Relaxed point defects in KAu2Cd4 (I4/mmm)

Each is one defect in a periodic cell, named by the atoms that it adds and removes. Nearby atoms may have rearranged, and its site needn't be the most stable one. Unless it was free, the lattice is the bulk crystal's, which may come from another functional.

One Cd vacancy (Au16Cd31K8), relaxed in r2SCAN:
55
Lattice="0 0 11.4128 7.3567 -7.3567 -5.7064 7.3567 7.3567 5.7064" pbc="T T T"
Cd 5.983 -5.859 -2.872
Au 7.399 -3.632 -1.424
Cd 5.149 -5.142 -0.001
Cd 9.643 -4.967 -0.001
Cd 2.23 -2.23 -0.001
Cd 5.193 -2.241 -0.001
Cd 9.526 -1.978 -0.001
Cd 12.673 -1.953 -0.001
Au 7.399 -3.632 1.423
Au 3.721 -0.105 1.477
Au 11.069 0.083 1.457
K 11.078 -3.509 2.746
Cd 1.487 -1.376 2.826
Cd 5.951 -1.374 2.837
Cd 8.806 1.496 2.843
Cd 5.983 -5.859 2.871
K 3.716 -3.65 2.85
Cd 8.804 -1.365 2.868
Cd 13.353 -1.357 2.864
Cd 1.538 1.533 2.95
Cd 5.89 1.539 2.895
Au 7.326 -3.597 4.262
Au 11.077 -0.095 4.304
Au 3.723 0.066 4.306
Au 7.393 3.712 4.277
Cd 5.17 -5.118 5.706
Cd 9.597 -2.556 5.706
Cd 2.279 -2.19 5.706
Cd 5.141 -2.191 5.706
K 0.016 0.004 5.706
K 7.436 -0.017 5.706
Cd 9.639 2.219 5.706
Cd 5.18 2.376 5.706
Au 7.326 -3.597 7.149
Au 11.077 -0.095 7.107
Au 3.723 0.066 7.106
Au 7.393 3.712 7.134
Cd 8.804 -1.365 8.544
Cd 13.353 -1.357 8.548
Cd 1.538 1.533 8.462
Cd 5.89 1.539 8.517
K 3.716 -3.65 8.561
Cd 1.487 -1.376 8.585
Cd 5.951 -1.374 8.575
Cd 8.806 1.496 8.569
K 11.078 -3.509 8.666
Au 3.721 -0.105 9.935
Au 11.069 0.083 9.955
Au 7.448 3.76 9.975
K 7.013 0.413 11.412
K 0.519 0.514 11.412
Cd 3.861 2.244 11.412
Cd 9.619 2.25 11.412
Cd 5.187 4.892 11.412
Au 7.448 3.76 12.849
